Relaxed crystal structures

SrLa2CoO6 (Cmcm), relaxed in r2SCAN+U:
{"group": "Cmcm", "cell": {"a": 5.749, "b": 18.93, "c": 5.748}, "sites": [["Sr", "4c", 0, 0.25, 0.25], ["La", "4c", 0, 0.0664, 0.25], ["La", "4c", 0, 0.4335, 0.25], ["Co", "4c", 0, 0.8366, 0.25], ["O", "8e", 0.2505, 0, 0], ["O", "16h", 0.2189, 0.1631, 0.531]]}

SrLa2CoO6 (P21/c), relaxed in r2SCAN+U:
{"group": "P2_1/n", "cell": {"a": 5.662, "b": 5.936, "c": 8.193, "beta": 89.04}, "sites": [["Co", "2c", 0, 0.5, 0], ["Sr", "2b", 0.5, 0, 0], ["La", "4e", 0.9816, 0.0529, 0.2528], ["O", "4e", 0.1124, 0.4473, 0.216], ["O", "4e", 0.73, 0.3265, 0.0504], ["O", "4e", 0.1674, 0.234, 0.9294]]}

SrLa2CoO6 (Cmc21), relaxed in r2SCAN+U:
{"group": "Cmc2_1", "cell": {"a": 9.412, "b": 11.905, "c": 5.757}, "sites": [["La", "8b", 0.1996, 0.1036, 0], ["Sr", "4a", 0, 0.3954, -0.0277], ["Co", "4a", 0, 0.1904, 0.5428], ["O", "8b", 0.33, -0.0089, 0.2392], ["O", "8b", 0.1498, 0.2539, 0.6871], ["O", "4a", 0, 0.0482, 0.6593], ["O", "4a", 0, 0.2059, 0.233]]}

SrLa2CoO6 (Pna21), relaxed in r2SCAN+U:
{"group": "Pna2_1", "cell": {"a": 11.908, "b": 9.41, "c": 5.701}, "sites": [["La", "4a", 0.398, -0.0003, 0.975], ["La", "4a", 0.0984, 0.193, 0.0063], ["Sr", "4a", 0.1109, 0.8032, 0.0051], ["Co", "4a", 0.1934, -0.0024, 0.5494], ["O", "4a", -0.0077, 0.3448, 0.2375], ["O", "4a", 0.9874, 0.6565, 0.247], ["O", "4a", 0.2533, 0.144, 0.7123], ["O", "4a", 0.2616, 0.8493, 0.6908], ["O", "4a", 0.0507, -0.0055, 0.6577], ["O", "4a", 0.2125, 0.0047, 0.2365]]}

SrLa2CoO6 (P-1), relaxed in r2SCAN+U:
{"group": "P-1", "cell": {"a": 3.982, "b": 3.965, "c": 18.773, "alpha": 88.05, "beta": 88.77, "gamma": 89.43}, "sites": [["La", "2i", 0.2761, 0.3077, 0.0929], ["La", "2i", 0.7764, 0.7938, 0.2303], ["Sr", "2i", 0.7577, 0.7629, 0.422], ["Co", "2i", 0.2648, 0.2746, 0.3497], ["O", "2i", 0.7839, 0.3057, 0.1601], ["O", "2i", 0.2846, 0.8059, 0.1632], ["O", "2i", 0.767, 0.2781, 0.329], ["O", "2i", 0.2669, 0.7777, 0.3295], ["O", "2i", 0.2555, 0.2584, 0.4454], ["O", "2i", 0.109, 0.8475, 1.0062]]}

SrLa2CoO6 (P21), relaxed in r2SCAN+U:
{"group": "P2_1", "cell": {"a": 7.525, "b": 5.702, "c": 7.642, "beta": 103.29}, "sites": [["La", "2a", 0.396, 0.975, 0.6005], ["La", "2a", 0.2969, 0.0058, 0.0946], ["Sr", "2a", 0.914, 0.0048, 0.6992], ["Co", "2a", 0.1948, 0.5484, 0.8082], ["O", "2a", 0.3398, 0.2363, 0.3499], ["O", "2a", 0.6415, 0.248, 0.6713], ["O", "2a", 0.4081, 0.7046, 0.8966], ["O", "2a", 0.1167, 0.6967, 0.5984], ["O", "2a", 0.048, 0.6562, 0.9476], ["O", "2a", 0.2188, 0.2354, 0.7934]]}

SrLa2CoO6 (P2/m), relaxed in r2SCAN+U:
{"group": "P2/m", "cell": {"a": 6.921, "b": 5.674, "c": 7.88, "beta": 102.83}, "sites": [["Sr", "2m", 0.2807, 0, 0.3049], ["La", "1b", 0, 0.5, 0], ["La", "1f", 0, 0.5, 0.5], ["La", "2m", 0.2706, 0, 0.7996], ["Co", "1e", 0.5, 0.5, 0], ["Co", "1h", 0.5, 0.5, 0.5], ["O", "4o", 0.0086, 0.2481, 0.7512], ["O", "4o", 0.3454, 0.2742, 0.0582], ["O", "4o", 0.3485, 0.2755, 0.5653]]}

SrLa2CoO6 (C2/m), relaxed in r2SCAN+U:
{"group": "C2/m", "cell": {"a": 14.404, "b": 3.922, "c": 12.329, "beta": 124.3}, "sites": [["Co", "2a", 0, 0, 0], ["Co", "2c", 0, 0, 0.5], ["La", "4i", 0.2154, 0.5, 0.096], ["La", "4i", 0.2047, 0.5, 0.5971], ["Sr", "4i", -0.0137, 0.5, 0.7714], ["O", "2b", 0, 0.5, 0], ["O", "2d", 0, 0.5, 0.5], ["O", "4i", 0.3154, 0, 0.118], ["O", "4i", 0.0779, 0, 0.9315], ["O", "4i", 0.1405, 0, 0.1846], ["O", "4i", 0.1352, 0, 0.656], ["O", "4i", 0.1418, 0, 0.4375]]}

SrLa2GeO6 (C2/m), no spin, relaxed in r2SCAN+U:
{"group": "C2/m", "cell": {"a": 13.809, "b": 3.935, "c": 11.723, "beta": 118.53}, "sites": [["Ge", "2a", 0, 0, 0], ["Ge", "2c", 0, 0, 0.5], ["La", "4i", 0.2089, 0.5, 0.0883], ["La", "4i", 0.2079, 0.5, 0.6184], ["Sr", "4i", 0.0032, 0.5, 0.7624], ["O", "2b", 0, 0.5, 0], ["O", "2d", 0, 0.5, 0.5], ["O", "4i", 0.3057, 0, 0.1309], ["O", "4i", 0.0898, 0, 0.931], ["O", "4i", 0.1294, 0, 0.189], ["O", "4i", 0.1101, 0, 0.6656], ["O", "4i", 0.1359, 0, 0.4602]]}

SrLa2GeO6 (Pna21), no spin, relaxed in r2SCAN+U:
{"group": "Pna2_1", "cell": {"a": 11.917, "b": 9.43, "c": 5.708}, "sites": [["La", "4a", 0.3988, -0.0001, 0.975], ["La", "4a", 0.0985, 0.1936, 0.0064], ["Sr", "4a", 0.1106, 0.8024, 0.0049], ["Ge", "4a", 0.1927, -0.0034, 0.5482], ["O", "4a", -0.0072, 0.346, 0.2385], ["O", "4a", 0.9873, 0.6562, 0.248], ["O", "4a", 0.2523, 0.1414, 0.7033], ["O", "4a", 0.2597, 0.8495, 0.6819], ["O", "4a", 0.0516, -0.0074, 0.6474], ["O", "4a", 0.2112, 0.0035, 0.2422]]}

SrLa2GeO6 (Cmcm), no spin, relaxed in r2SCAN+U:
{"group": "Cmcm", "cell": {"a": 5.811, "b": 18.852, "c": 5.812}, "sites": [["Sr", "4c", 0, 0.2502, 0.25], ["La", "4c", 0, 0.0666, 0.25], ["La", "4c", 0, 0.4343, 0.25], ["Ge", "4c", 0, 0.837, 0.25], ["O", "8e", 0.2492, 0, 0], ["O", "16h", 0.2199, 0.1631, 0.5302]]}

SrLa2CoO6 (Cmmm), relaxed in r2SCAN+U:
{"group": "Cmmm", "cell": {"a": 5.743, "b": 18.976, "c": 5.743}, "sites": [["Sr", "2a", 0, 0, 0], ["Sr", "2c", 0.5, 0, 0.5], ["La", "4i", 0, 0.1837, 0], ["La", "4j", 0, 0.3164, 0.5], ["Co", "4i", 0, 0.4129, 0], ["O", "8m", 0.25, 0.25, 0.2504], ["O", "16r", 0.2194, 0.4128, 0.2193]]}
